Relaxed structures: amorphous SiO2/HfO2 with an oxide layer of 75% C and 25% Cs

Each slab has the added oxide between SiO2 below and HfO2 above. Learned potentials melted, quenched and relaxed it. DFT then relaxed only its middle, for up to 12 steps.

A slab (C6Cs2Hf24O109Si24), relaxed in r2SCAN:
165
Lattice="10.5 0 0 0 10.5 0 0 0 30" pbc="T T F"
O 6.674 5.241 5.037
O 9.338 4.465 5.177
O 5.724 2.921 5.281
O 8.583 6.984 5.266
O 5.652 0.36 5.41
O 3.814 4.537 5.492
O 0.122 8.522 5.508
O 7.84 9.416 5.505
O 0.932 2.723 5.553
Si 5.435 4.437 5.735
Si 8.158 5.497 5.666
O 5.369 8.294 5.657
O 1.144 0.239 5.751
O 3.397 1.702 5.844
O 3.029 6.829 5.873
Si 9.041 8.372 5.922
Si 5.002 1.686 6.027
Si 0.051 3.935 6.131
Si 6.322 9.556 6.071
Si 1.845 1.586 6.254
O 1.177 5.092 6.353
O 2.973 9.179 6.398
Si 1.333 9.261 6.355
Si 2.759 5.348 6.454
Si 4.019 7.942 6.489
O 5.596 4.886 7.298
O 8.157 5.403 7.294
O 9.838 3.473 7.526
O 8.956 8.503 7.544
O 5.412 1.902 7.572
O 6.14 9.698 7.688
O 1.737 1.59 7.873
O 4.577 7.365 7.925
O 0.969 8.95 7.912
O 3.217 5.222 8.037
Si 8.679 4.283 8.344
Si 4.744 5.787 8.351
O 9.903 0.354 8.606
Si 9.995 9.21 8.557
O 7.448 3.324 8.802
Si 6.157 2.327 8.942
Si 0.751 1.161 9.085
Si 6.001 9.987 9.263
O 6.716 0.93 9.567
O 9.408 5.038 9.567
O 4.975 3.012 9.83
O 5.493 5.715 9.779
O 0.489 2.521 9.916
O 4.512 10.134 9.945
O 9.717 8.527 9.956
O 6.709 8.745 10.034
O 1.44 0.131 10.144
Si 9.375 5.177 11.174
Si 4.283 3.034 11.332
O 2.65 3.396 11.323
Si 6.169 5.433 11.263
Si 1.047 2.899 11.392
O 7.741 4.987 11.452
Si 9.636 8.279 11.538
Si 6.623 8.445 11.635
Si 4.373 10.435 11.576
O 9.902 6.65 11.66
O 4.561 1.521 11.811
O 10.496 4.122 11.812
Si 1.373 10.473 11.776
O 5.109 4.363 11.945
O 6.083 6.913 11.955
O 8.162 8.608 12.132
O 0.338 9.227 12.134
O 2.895 9.985 12.122
O 5.485 9.432 12.226
O 0.997 1.505 12.264
Cs 2.797 6.611 12.305
O 8.382 1.675 12.355
C 7.819 2.44 13.033
O 7.281 3.279 13.635
O 3.837 2.829 14.138
O 5.986 0.685 14.293
O 9.309 7.521 14.364
O 1.011 10.362 14.557
O 0.237 4.354 14.943
C 10.346 7.586 14.915
C 0.414 0.728 15.06
C 3.79 2.221 15.235
C 6.117 1.381 15.302
C 1.248 4.657 15.422
O 0.912 7.631 15.386
O 10.278 1.587 15.496
Cs 5.412 5.06 15.477
O 2.29 5.085 15.766
O 7.192 1.681 15.908
O 2.751 1.925 15.884
O 4.979 1.945 15.901
O 1.254 3.553 17.798
O 6.513 3.634 17.823
O 3.738 6.983 17.844
O 6.529 6.979 17.801
O 6.5 10.415 17.848
O 1.256 10.468 17.757
O 8.96 10.451 17.847
O 3.74 3.605 17.906
O 8.965 3.572 17.872
O 1.279 7.001 17.904
O 9.004 7.004 17.869
O 3.712 10.446 17.91
Hf 2.464 1.745 18.124
Hf 7.644 1.758 18.077
Hf 2.424 5.26 18.303
Hf 7.717 5.275 18.347
Hf 7.675 8.75 18.283
Hf 2.419 8.762 18.275
Hf 10.337 0.027 19.319
Hf 10.351 3.48 19.337
Hf 5.109 3.521 19.364
Hf 5.094 7 19.361
Hf 10.36 7.014 19.389
Hf 5.101 10.495 19.352
O 0.99 1.747 19.545
O 6.227 1.766 19.521
O 0.967 5.239 19.687
O 6.239 5.282 19.713
O 6.227 8.718 19.676
O 0.974 8.788 19.662
O 3.71 1.764 19.778
O 8.948 1.75 19.763
O 3.701 8.718 19.84
O 8.953 8.746 19.844
O 3.712 5.291 19.861
O 8.975 5.281 19.875
O 10.109 0.005 21.513
O 4.852 3.499 21.503
O 10.103 3.513 21.509
O 4.859 6.995 21.511
O 10.111 7.019 21.52
O 4.857 10.496 21.508
O 2.328 0.003 21.705
O 7.578 0.004 21.709
O 2.322 3.502 21.696
O 7.575 3.509 21.703
O 2.329 7.005 21.708
O 7.581 7.008 21.715
Hf 3.439 1.754 21.985
Hf 8.688 1.758 21.989
Hf 3.442 5.252 21.986
Hf 8.693 5.258 21.999
Hf 3.444 8.753 21.991
Hf 8.697 8.758 22.003
Hf 0.855 0.006 23.098
Hf 6.104 0.001 23.096
Hf 0.854 3.506 23.093
Hf 6.1 3.502 23.091
Hf 0.86 7.008 23.103
Hf 6.106 7 23.099
O 1.998 1.757 23.515
O 4.803 1.753 23.462
O 7.245 1.754 23.515
O 10.054 1.765 23.463
O 4.807 5.245 23.465
O 2.004 5.252 23.514
O 7.25 5.251 23.524
O 10.062 5.262 23.473
O 4.809 8.749 23.469
O 2.004 8.758 23.52
O 7.25 8.754 23.526
O 10.06 8.766 23.484

A slab (C6Cs2Hf24O109Si24), relaxed in r2SCAN:
165
Lattice="10.5 0 0 0 10.5 0 0 0 30" pbc="T T F"
O 9.456 5.36 5.074
O 6.75 5.894 5.096
O 4.896 7.964 5.07
O 4.37 0.25 5.37
O 0.571 7.324 5.37
O 1.628 4.806 5.456
O 4.18 5.397 5.528
O 2.514 9.02 5.471
Si 5.356 6.507 5.689
O 6.089 2.103 5.837
O 3.513 2.834 5.815
Si 0.357 5.767 5.809
Si 4.083 9.208 5.794
O 0.042 10.028 5.824
Si 8.049 5.33 5.901
Si 1.043 8.726 6.031
Si 3.06 4.377 6.129
Si 4.574 1.642 6.188
O 7.927 3.803 6.409
O 8.487 1.21 6.606
Si 7.349 2.369 6.817
Si 9.803 0.37 7.028
O 8.207 6.273 7.221
O 5.62 6.753 7.271
O 0.142 5.611 7.43
O 4.476 9.098 7.375
O 1.114 8.47 7.623
O 0.369 1.413 7.733
O 4.504 1.344 7.793
O 2.906 4.525 7.752
Si 4.758 7.742 8.209
O 9.441 9.755 8.157
Si 9.351 6.058 8.335
O 6.78 2.412 8.354
O 3.315 7.041 8.375
Si 0.017 8.71 8.781
Si 5.491 1.67 9.041
Si 2.948 5.591 8.968
O 9.674 7.401 9.155
Si 0.357 1.787 9.304
O 8.862 5.024 9.475
O 5.489 7.954 9.622
O 0.275 3.361 9.662
O 1.605 5.853 9.844
O 6.111 0.435 9.91
O 9.512 1.13 9.955
O 4.088 5.164 10.038
O 0.882 9.173 10.049
O 1.633 1.228 10.128
O 4.588 2.472 10.122
Si 9.687 4.178 10.573
O 3.403 8.563 11.008
Si 4.964 8.114 11.149
Si 1.831 8.824 11.305
O 8.719 3.149 11.384
Si 1.319 5.954 11.449
Si 6.354 0.256 11.519
Si 9.128 1.568 11.469
Si 4.372 2.441 11.74
O 10.475 5.094 11.664
Si 4.165 5.308 11.658
Si 1.589 1.151 11.763
O 7.894 0.626 11.937
O 5.905 9.226 11.873
O 4.983 6.689 11.953
O 1.178 7.491 11.957
O 2.841 2.089 12.2
O 2.632 5.389 12.22
O 5.377 1.299 12.303
O 0.072 1.534 12.279
O 4.764 3.934 12.272
O 1.812 10.121 12.272
O 8.407 6.887 13.498
C 8.244 7.899 14.052
O 8.018 8.932 14.536
O 3.052 3.387 15.059
C 3.67 4.371 15.117
O 4.323 5.333 15.091
Cs 2.32 7.954 15.232
O 10.162 7.163 15.894
O 3.567 0.212 16.433
Cs 10.024 4.093 16.657
O 9.092 0.902 16.868
C 8.022 0.485 17.077
C 3.206 1.107 17.068
C 10.015 7.403 17.13
O 6.923 0.131 17.204
O 2.148 5.187 17.178
O 2.806 2.038 17.643
O 9.681 8.563 17.61
O 2.832 7.201 17.854
C 2.316 6.035 18.048
O 10.204 6.48 18.067
O 2.01 5.873 19.337
O 8.173 3.645 19.614
O 4.67 8.914 19.641
O 7.895 8.978 19.62
O 4.633 1.17 19.683
O 8.107 1.197 19.716
O 1.046 3.505 19.663
O 4.611 3.61 19.668
O 7.947 6.47 19.7
Hf 9.598 7.838 19.711
O 1.09 1.021 19.765
O 4.737 6.41 19.782
O 1.114 8.526 19.799
Hf 3.012 7.72 20.007
Hf 2.866 2.411 20.084
Hf 6.367 2.478 20.081
Hf 9.86 2.392 20.168
Hf 6.32 7.725 20.172
Hf 8.16 5.065 21.145
Hf 1.14 4.992 21.152
Hf 4.62 5.019 21.199
Hf 1.076 10.117 21.198
Hf 4.612 10.311 21.194
Hf 8.054 10.303 21.201
O 10.013 6.386 21.306
O 9.752 9.151 21.338
O 6.405 3.922 21.447
O 2.852 3.874 21.47
O 9.881 3.873 21.538
O 2.905 9.188 21.454
O 2.825 6.428 21.647
O 6.328 9.166 21.594
O 9.834 1.136 21.708
O 2.907 1.194 21.664
O 6.354 1.217 21.657
O 6.395 6.412 21.726
O 1.12 0.023 23.328
O 4.63 0.023 23.33
O 8.121 0.022 23.333
O 1.12 5.274 23.329
O 4.627 5.274 23.331
O 8.121 5.271 23.332
O 1.119 2.547 23.521
O 4.622 2.548 23.523
O 8.119 2.546 23.529
O 1.122 7.798 23.521
O 4.624 7.798 23.524
O 8.122 7.797 23.526
Hf 2.872 1.434 23.812
Hf 6.371 1.431 23.818
Hf 9.869 1.432 23.815
Hf 2.872 6.684 23.812
Hf 6.373 6.681 23.816
Hf 9.871 6.683 23.814
Hf 1.121 4.018 24.91
Hf 4.622 4.018 24.913
Hf 8.12 4.017 24.916
Hf 1.123 9.268 24.911
Hf 4.625 9.268 24.913
Hf 8.123 9.267 24.915
O 2.873 0.06 25.281
O 6.372 0.058 25.291
O 9.872 0.06 25.288
O 2.869 2.87 25.336
O 6.368 2.867 25.343
O 9.872 2.869 25.34
O 2.87 5.31 25.282
O 6.371 5.308 25.29
O 9.87 5.31 25.287
O 2.872 8.12 25.338
O 6.373 8.117 25.342
O 9.875 8.119 25.338

A slab (C6Cs2Hf24O109Si24), relaxed in r2SCAN:
165
Lattice="10.5 0 0 0 10.5 0 0 0 30" pbc="T T F"
O 3.771 7.743 5.081
O 9.585 5.311 5.185
O 9.465 2.635 5.308
O 9.933 0.17 5.359
O 1.26 6.575 5.358
O 5.697 9.625 5.362
O 1.648 9.165 5.459
O 7.476 1.032 5.722
O 9.752 8.157 5.738
Si 2.315 7.725 5.778
Si 10.224 6.617 5.923
O 6.062 6.858 5.853
Si 5.131 8.196 5.868
Si 9.016 1.282 6.076
O 4.958 1.707 6.059
Si 9.757 3.975 6.113
Si 0.182 9.459 6.075
Si 6.038 0.501 6.185
O 5.662 4.224 6.427
O 0.708 3.971 6.83
Si 4.71 3.021 6.997
O 3.136 3.356 7.025
Si 5.891 5.716 7.027
O 8.655 4.036 7.302
O 2.402 7.455 7.388
O 4.741 8.423 7.439
O 9.818 6.382 7.494
O 6.136 0.165 7.745
O 9.345 1.273 7.696
O 0.458 9.829 7.651
Si 1.774 3.389 7.895
O 4.539 5.926 7.918
O 7.151 5.95 8.016
Si 8.667 5.42 8.135
Si 3.788 7.325 8.195
O 1.317 1.88 8.326
Si 0.189 0.711 8.485
O 5.104 2.772 8.541
O 1.864 4.416 9.177
Si 6.311 10.37 9.348
O 8.954 5.072 9.675
O 3.557 7.505 9.769
O 7.774 9.685 9.759
O 4.943 9.617 9.854
O 0.228 0.428 10.032
Si 4.983 2.293 10.056
O 6.198 1.24 10.225
O 3.507 1.682 10.522
O 9.034 7.472 10.633
Si 3.8 8.812 10.695
Si 1.63 4.634 10.788
O 2.25 9.339 10.919
O 5.22 3.591 10.96
Si 9.273 5.901 11.025
Si 8.537 8.948 11.053
O 0.401 5.607 11.233
O 1.335 3.128 11.324
Si 0.89 10.185 11.297
O 3.043 5.086 11.541
O 6.222 6.524 11.528
Si 2.475 2.071 11.754
O 9.952 9.519 11.802
O 8.588 2.328 11.88
Si 4.291 4.179 12.141
O 4.553 8.539 12.123
O 7.305 8.953 12.124
O 1.588 0.801 12.299
O 8.345 5.502 12.284
Si 6.051 7.901 12.349
C 8.2 1.762 12.827
O 3.473 2.868 12.803
Si 6.789 5.723 13.015
O 5.366 4.779 13.169
O 1.602 7.486 13.667
O 7.825 1.187 13.775
O 6.369 7.198 13.781
C 2.203 6.669 14.235
O 10.164 3.87 14.307
O 7.472 5.056 14.498
O 2.782 5.843 14.821
O 1.23 1.81 15.266
C 10.033 4.525 15.258
C 0.738 0.78 15.46
C 7.021 4.503 15.646
Cs 8.214 8.049 15.576
Cs 4.353 2.567 15.682
O 0.228 10.249 15.66
O 7.083 3.284 15.875
O 9.933 5.21 16.205
O 6.621 5.379 16.528
O 3.713 10.304 16.477
O 5.957 9.973 16.693
C 4.731 9.751 16.982
O 4.482 9.012 18.047
O 8.472 9.328 18.339
O 1.328 1.27 18.397
O 8.43 1.31 18.424
O 1.398 4.041 18.368
O 4.748 3.963 18.354
O 8.417 4.094 18.428
O 8.417 6.569 18.422
O 1.29 9.291 18.405
O 4.813 6.446 18.506
O 1.389 6.513 18.465
O 4.88 1.094 18.564
Hf 6.602 5.202 18.632
Hf 6.796 0.103 18.654
Hf 2.969 10.494 18.725
Hf 10.133 5.236 18.768
Hf 3.099 5.198 18.853
Hf 10.133 10.468 18.851
Hf 4.857 2.611 19.917
Hf 1.364 2.659 19.917
Hf 8.371 2.705 19.926
Hf 4.849 7.829 19.938
Hf 1.357 7.889 19.931
Hf 8.345 7.891 19.894
O 6.515 9.044 19.901
O 6.578 3.767 20.1
O 3.147 9.04 20.141
O 10.148 3.807 20.216
O 3.105 3.784 20.274
O 10.098 9.033 20.259
O 3.046 1.262 20.36
O 6.691 1.265 20.369
O 10.131 1.273 20.402
O 3.096 6.513 20.427
O 6.629 6.528 20.354
O 10.114 6.511 20.381
O 1.36 2.417 22.06
O 4.865 2.416 22.054
O 8.364 2.417 22.057
O 1.365 7.668 22.07
O 4.867 7.669 22.07
O 8.368 7.671 22.071
O 1.366 5.142 22.258
O 4.866 5.142 22.253
O 8.365 5.145 22.258
O 1.364 10.39 22.257
O 4.864 10.389 22.256
O 8.364 10.39 22.264
Hf 3.115 1.006 22.54
Hf 6.614 1.005 22.542
Hf 10.114 1.008 22.546
Hf 3.116 6.259 22.551
Hf 6.615 6.26 22.55
Hf 10.116 6.26 22.552
Hf 1.364 3.671 23.644
Hf 4.864 3.669 23.638
Hf 8.363 3.669 23.642
Hf 1.364 8.924 23.653
Hf 4.864 8.924 23.653
Hf 8.365 8.922 23.657
O 3.116 2.378 24.009
O 6.613 2.375 24.011
O 10.111 2.377 24.017
O 3.115 7.63 24.024
O 6.616 7.627 24.026
O 10.117 7.63 24.027
O 3.116 4.818 24.072
O 6.612 4.817 24.071
O 10.114 4.818 24.072
O 3.114 10.073 24.074
O 6.611 10.071 24.078
O 10.116 10.073 24.078

A slab (C6Cs2Hf24O109Si24), relaxed in r2SCAN:
165
Lattice="10.5 0 0 0 10.5 0 0 0 30" pbc="T T F"
O 0.125 0.099 5.072
O 0.422 7.996 5.13
O 2.744 9.601 5.279
O 8.546 9.056 5.376
O 8.246 1.367 5.497
Si 1.164 9.407 5.538
O 8.871 6.288 5.639
O 7.656 3.997 5.681
Si 9.131 0.048 5.779
Si 9.46 7.758 5.86
O 4.395 0.877 6.229
O 6.388 6.367 6.216
O 4.925 8.612 6.294
Si 7.702 5.45 6.415
Si 7.792 2.586 6.486
Si 3.871 9.848 6.464
O 3.899 6.18 6.936
O 3.931 3.467 7.04
Si 5.206 7.167 6.977
O 6.352 2.299 7.14
O 1.158 9.436 7.149
Si 4.771 2.083 7.272
O 9.299 10.493 7.408
O 9.624 7.905 7.495
O 8.867 2.793 7.697
Si 3.706 4.853 7.872
O 7.91 5.144 8.021
Si 10.282 9.322 7.956
O 3.472 9.816 8.052
O 5.641 7.363 8.542
O 2.251 5.004 8.571
O 4.45 1.598 8.785
Si 8.786 3.986 8.808
O 4.865 4.922 9.024
O 10.24 4.629 9.114
Si 3.457 0.376 9.25
O 0.161 9.354 9.536
O 1.907 0.788 9.664
Si 5.425 6.284 9.716
Si 1.191 4.887 9.766
O 8.208 3.445 10.224
O 4.261 10.058 10.372
Si 0.633 0.091 10.502
O 6.757 6.056 10.605
O 1.584 3.641 10.747
O 1.205 6.208 10.733
O 4.28 6.902 10.683
O 9.622 0.757 10.779
O 6.64 10.495 11.505
Si 8.278 0.354 11.75
O 4.789 3.513 11.676
Si 8.421 3.292 11.838
Si 5.033 10.205 11.765
O 1.393 10.371 11.947
Si 6.978 5.945 12.217
Si 1.081 3.532 12.285
O 9.968 3.463 12.278
Si 1.375 6.462 12.341
Si 4.356 7.265 12.254
O 8.015 1.827 12.409
O 8.883 9.499 12.397
O 4.903 8.77 12.537
O 4.005 0.74 12.559
O 7.521 4.446 12.555
O 8.078 7.009 12.696
C 4.518 3.659 12.796
O 2.823 7.096 12.771
O 0.169 7.438 12.829
O 5.513 6.273 12.881
Si 2.389 0.705 12.975
O 1.815 2.259 12.977
O 1.376 4.962 13.037
Si 9.195 8.083 13.155
O 4.228 3.827 13.904
O 2.489 10.49 14.439
O 9.063 8.512 14.698
O 0.457 0.306 15.377
O 4.165 6.587 15.364
C 1.508 10.242 15.512
O 4.574 1.926 15.733
Cs 9.866 3.919 15.729
C 3.222 6.166 15.874
C 8.51 8.033 15.875
Cs 5.131 9.454 15.908
C 3.502 2.16 16.075
O 8.629 6.842 16.101
O 2.263 5.695 16.344
O 2.41 2.423 16.39
O 2.01 9.488 16.393
O 7.24 2.815 16.486
O 7.953 8.954 16.533
O 6.712 5.008 16.701
C 6.584 3.78 16.987
O 5.84 3.446 18.019
O 6.23 0.43 18.349
O 6.25 7.61 18.315
O 0.985 0.595 18.439
O 3.467 0.574 18.408
O 0.864 4.037 18.382
O 1.004 7.484 18.426
O 3.476 7.477 18.361
O 8.73 0.522 18.465
O 3.362 4.041 18.514
O 8.491 4.035 18.517
Hf 7.522 5.973 18.555
O 8.762 7.567 18.584
Hf 2.112 9.301 18.634
Hf 7.43 2.096 18.728
Hf 2.093 2.295 18.849
Hf 7.482 9.271 18.764
Hf 2.117 5.766 18.853
O 5.958 5.626 19.82
Hf 4.832 7.511 19.849
Hf 4.822 0.471 19.904
Hf 4.776 3.965 19.938
Hf 9.97 4.042 19.95
Hf 10.093 0.534 19.963
Hf 10.143 7.53 20.003
O 5.965 2.259 20.162
O 5.962 9.24 20.19
O 0.738 9.293 20.157
O 0.686 2.321 20.27
O 0.717 5.741 20.27
O 3.421 9.251 20.302
O 3.416 2.256 20.407
O 8.676 2.253 20.392
O 3.456 5.789 20.406
O 8.67 5.788 20.375
O 8.708 9.309 20.425
O 4.576 0.516 22.062
O 9.829 0.517 22.074
O 4.577 4.023 22.067
O 9.828 4.02 22.075
O 4.576 7.516 22.064
O 9.829 7.514 22.074
O 2.05 0.516 22.26
O 7.301 0.517 22.264
O 2.047 4.02 22.255
O 7.302 4.018 22.264
O 2.046 7.514 22.261
O 7.3 7.518 22.267
Hf 3.166 2.269 22.542
Hf 3.167 5.767 22.547
Hf 3.164 9.265 22.544
Hf 8.419 2.267 22.555
Hf 8.419 5.769 22.558
Hf 8.417 9.268 22.556
Hf 5.827 0.516 23.649
Hf 0.584 0.516 23.655
Hf 0.585 4.016 23.656
Hf 5.83 4.018 23.652
Hf 0.582 7.515 23.659
Hf 5.826 7.517 23.653
O 4.534 2.268 24.016
O 9.788 2.267 24.029
O 4.532 5.776 24.025
O 9.786 5.773 24.035
O 4.533 9.269 24.017
O 9.79 9.269 24.028
O 1.731 2.269 24.071
O 6.975 2.267 24.076
O 1.731 5.762 24.078
O 6.974 5.766 24.08
O 1.732 9.264 24.077
O 6.975 9.268 24.08

A slab (C6Cs2Hf24O109Si24), relaxed in r2SCAN:
165
Lattice="10.5 0 0 0 10.5 0 0 0 30" pbc="T T F"
O 7.008 1.477 5.089
O 7.602 4.289 5.122
O 7.91 9.407 5.175
O 3.692 1.853 5.29
O 8.846 6.849 5.348
O 3.615 4.779 5.39
O 2.352 7.379 5.465
O 5.194 10.15 5.493
O 0.074 8.82 5.698
Si 6.789 10.482 5.734
O 2.514 9.981 5.792
Si 7.038 2.917 5.859
Si 9.007 8.393 5.9
Si 3.836 0.393 6.043
Si 3.943 3.288 6.044
Si 7.943 5.652 5.995
Si 2.973 6.073 6.212
Si 1.629 8.667 6.186
O 6.534 6.389 6.307
O 5.534 3.272 6.4
O 8.116 2.613 7.025
O 1.665 5.462 6.964
O 4.109 6.675 7.218
O 2.869 3.189 7.274
O 8.678 5.124 7.359
O 6.96 10.434 7.354
O 8.649 8.45 7.499
O 3.984 0.674 7.649
O 0.127 3.354 7.577
Si 5.672 6.67 7.638
Si 1.584 4.051 7.742
O 1.655 8.47 7.812
Si 9.042 3.619 7.873
O 6.181 8.06 8.334
Si 7.398 9.168 8.275
O 5.913 5.393 8.606
Si 1.093 9.241 9.136
Si 3.731 0.422 9.229
O 10.314 10.296 9.197
O 1.902 4.327 9.3
O 8.897 3.531 9.465
O 2.294 10.239 9.539
O 3.752 1.951 9.719
O 7.804 9.809 9.69
O 0.527 8.041 10.097
Si 5.895 5.133 10.223
O 4.808 10.151 10.169
Si 9.154 10.408 10.35
O 5.706 3.553 10.494
O 2.999 7.882 10.833
Si 9.497 3.002 10.868
Si 1.905 4.051 10.876
O 4.622 5.835 10.93
O 7.256 5.764 10.86
O 9.049 1.434 10.955
Si 4.473 2.613 10.994
O 0.595 3.121 11.129
O 1.945 5.536 11.544
O 3.213 3.429 11.598
Si 3.301 6.445 11.564
Si 10.383 8.11 11.581
O 9.465 9.448 11.626
Si 4.967 10.334 11.827
O 9.535 6.747 11.914
O 5.004 1.494 12.015
O 8.902 4.048 11.971
Si 8.37 5.597 12.012
Si 2.719 8.532 12.325
O 3.446 9.935 12.497
O 1.099 8.444 12.641
O 6.153 9.659 12.551
O 3.346 7.169 13.063
O 6.216 4.208 13.302
O 7.806 5.78 13.562
Cs 7.524 1.301 13.899
O 0.268 1.753 13.905
C 0.999 2.655 13.992
C 6.927 4.855 14.039
O 1.746 3.54 14.056
O 5.75 7.578 14.945
C 6.724 8.204 14.97
O 7.709 8.822 15.069
O 6.968 4.741 15.322
Cs 0.735 6.601 15.268
O 9.925 4.016 15.623
O 2.246 1.513 16.238
C 2.344 0.364 16.39
O 2.452 9.712 16.528
C 9.731 3.527 16.727
O 8.635 2.803 17.026
Hf 6.733 4.274 17.262
O 8.666 6.601 17.341
O 5.375 2.957 17.615
O 0.024 3.646 17.768
O 5.52 5.664 17.846
O 9.879 8.467 17.787
C 8.903 7.6 17.978
O 7.881 4.175 18.977
O 8.166 8.028 19.028
O 0.126 0.913 19.061
O 2.935 0.867 19.094
O 8.123 0.889 19.136
O 2.932 7.917 19.13
O 5.414 0.734 19.193
Hf 4.283 2.504 19.218
Hf 9.362 2.596 19.182
O 3.276 4.417 19.196
Hf 4.314 6.303 19.247
O 5.462 8.053 19.191
Hf 9.437 9.802 19.391
Hf 4.281 9.636 19.654
O 0.695 6.086 20.269
O 0.517 2.927 20.432
Hf 1.594 0.983 20.556
O 5.743 2.844 20.578
Hf 1.818 4.468 20.646
O 0.504 9.429 20.555
Hf 6.805 0.933 20.669
O 5.715 6.009 20.657
Hf 1.664 7.743 20.682
Hf 6.891 7.841 20.678
Hf 7.071 4.497 20.753
O 2.982 2.572 21.092
O 8.298 2.655 21.101
O 5.737 9.636 21.084
O 8.261 9.634 21.079
O 3.096 6.2 21.164
O 8.173 6.195 21.187
O 2.965 9.711 21.164
O 1.849 0.913 22.79
O 7.098 0.896 22.79
O 1.849 4.407 22.784
O 7.099 4.397 22.784
O 1.848 7.916 22.787
O 7.098 7.9 22.788
O 4.378 0.904 22.983
O 9.628 0.907 22.986
O 4.378 4.404 22.98
O 9.628 4.404 22.986
O 4.378 7.907 22.982
O 9.626 7.909 22.987
Hf 3.263 2.655 23.269
Hf 8.514 2.654 23.271
Hf 3.266 6.156 23.265
Hf 8.516 6.153 23.271
Hf 3.261 9.657 23.272
Hf 8.512 9.656 23.274
Hf 0.599 0.909 24.377
Hf 5.847 0.899 24.374
Hf 0.603 4.407 24.372
Hf 5.851 4.399 24.37
Hf 0.6 7.91 24.374
Hf 5.849 7.9 24.373
O 7.143 2.648 24.742
O 1.896 2.662 24.745
O 7.148 6.144 24.743
O 1.899 6.159 24.738
O 7.143 9.645 24.748
O 1.894 9.661 24.747
O 4.702 2.653 24.797
O 9.953 2.659 24.802
O 4.705 6.153 24.794
O 9.958 6.159 24.797
O 4.701 9.652 24.8
O 9.951 9.661 24.803

A slab (C6Cs2Hf24O109Si24), relaxed in r2SCAN:
165
Lattice="10.5 0 0 0 10.5 0 0 0 30" pbc="T T F"
O 0.666 5.363 5.007
O 9.705 2.914 5.089
O 4.953 0.424 5.447
O 2.442 7.147 5.376
O 10.183 0.298 5.516
O 7.594 1.298 5.527
O 0.193 8.203 5.613
O 2.316 9.972 5.613
Si 10.303 4.247 5.822
Si 0.956 6.766 5.83
Si 9.18 1.547 5.865
O 4.221 5.457 5.855
O 5.508 2.968 5.982
Si 6.073 1.426 6.129
O 6.653 5.391 6.12
O 4.506 8.368 6.075
Si 0.749 9.684 6.079
Si 3.874 9.891 6.15
O 9.153 5.271 6.281
Si 3.725 6.947 6.312
Si 5.353 4.503 6.5
O 0.578 3.699 7.143
Si 7.882 5.614 7.126
O 0.909 6.389 7.429
O 9.308 1.839 7.464
O 6.154 0.969 7.695
O 0.769 9.697 7.712
O 3.804 10.355 7.714
O 7.91 7.113 7.776
O 3.369 6.848 7.909
O 5.13 4.514 8.121
Si 10.492 2.656 8.239
O 7.689 4.542 8.347
O 1.204 1.643 8.617
Si 2.011 6.292 8.615
Si 4.909 0.551 8.664
Si 0.989 0.085 9.038
Si 6.316 4.75 9.206
O 2.255 4.828 9.337
O 4.386 1.924 9.351
Si 7.744 7.178 9.394
O 9.878 3.349 9.557
O 6.409 6.28 9.76
O 1.528 7.238 9.838
O 5.287 10.082 9.903
O 10.152 0.062 9.969
O 9.054 6.459 10.029
O 2.204 10.087 9.993
O 7.654 8.631 10.089
O 6.144 3.699 10.396
Si 4.941 2.658 10.688
Si 2.415 4.398 10.92
Si 10.015 3.409 11.175
O 3.681 3.469 11.275
O 1.094 3.642 11.455
Si 1.617 7.036 11.452
Si 5.258 10.434 11.497
Si 10.017 0.414 11.553
Si 9.212 6.252 11.634
Si 2.287 9.905 11.612
O 5.595 1.527 11.657
Si 7.759 8.811 11.718
O 9.578 1.964 11.786
O 9.132 4.625 11.831
O 2.598 5.783 11.753
O 0.166 6.759 12.081
O 2.206 8.371 12.087
O 8.918 9.875 12.129
O 3.757 10.348 12.109
O 1.004 0.214 12.215
O 6.332 9.443 12.208
O 8.114 7.302 12.293
O 6.331 3.568 13.889
C 6.882 2.555 14.057
O 7.411 1.524 14.154
O 1.515 9.524 14.857
O 0.731 5.189 15.301
Cs 3.962 5.282 15.479
C 1.899 9.766 15.927
O 4.365 1.846 15.985
O 7.506 8.507 16.185
Cs 10.401 2.364 16.364
C 5.02 1.055 16.519
O 7.555 2.869 16.598
C 0.644 5.244 16.557
C 8.302 9.202 16.64
O 5.691 0.21 16.962
O 9.163 9.931 16.975
O 2.315 10.043 16.983
O 9.977 5.225 17.151
O 1.769 5.207 17.254
O 6.13 4.391 17.425
C 7.15 3.601 17.504
O 7.78 3.63 18.716
O 4.021 6.388 18.946
O 0.496 1.104 19.015
O 4.021 1.122 19.027
O 7.527 1.041 19.1
O 3.955 3.895 19.106
O 7.508 6.178 19.096
O 7.516 9.062 19.091
O 0.541 9.153 19.146
O 4.019 9.164 19.112
O 0.532 3.85 19.163
O 0.549 6.404 19.154
Hf 9.397 5.244 19.294
Hf 2.241 5.187 19.353
Hf 5.633 5.237 19.366
Hf 2.272 10.421 19.463
Hf 5.764 10.419 19.49
Hf 9.279 10.392 19.487
Hf 0.523 2.509 20.605
Hf 3.997 2.529 20.567
Hf 7.555 2.48 20.591
Hf 7.521 7.681 20.576
Hf 0.544 7.769 20.619
Hf 4.009 7.77 20.572
O 2.321 6.642 20.839
O 5.727 6.664 20.837
O 9.28 6.652 20.826
O 2.267 1.374 20.851
O 5.766 1.398 20.87
O 9.279 1.36 20.898
O 5.874 3.918 20.922
O 9.169 3.918 20.959
O 2.263 3.899 21.053
O 2.291 9.182 21.063
O 5.774 9.18 21.064
O 9.258 9.161 21.064
O 0.517 2.769 22.728
O 4.02 2.766 22.724
O 7.518 2.77 22.723
O 0.525 8.019 22.71
O 4.02 8.018 22.721
O 7.519 8.02 22.714
O 0.523 0.049 22.907
O 4.024 0.045 22.92
O 7.521 0.047 22.914
O 0.525 5.294 22.913
O 4.022 5.294 22.913
O 7.523 5.297 22.911
Hf 2.273 4.178 23.207
Hf 5.773 4.18 23.203
Hf 9.271 4.182 23.208
Hf 2.272 9.431 23.199
Hf 5.773 9.432 23.204
Hf 9.272 9.435 23.193
Hf 0.521 1.514 24.308
Hf 4.023 1.517 24.309
Hf 7.522 1.518 24.307
Hf 0.525 6.771 24.297
Hf 4.024 6.765 24.304
Hf 7.524 6.77 24.299
O 2.269 0.368 24.728
O 5.775 0.369 24.735
O 9.274 0.37 24.724
O 2.272 2.811 24.683
O 5.77 2.811 24.678
O 9.266 2.814 24.685
O 2.275 5.62 24.729
O 5.773 5.619 24.727
O 9.274 5.625 24.727
O 2.267 8.063 24.674
O 5.776 8.06 24.676
O 9.274 8.065 24.664
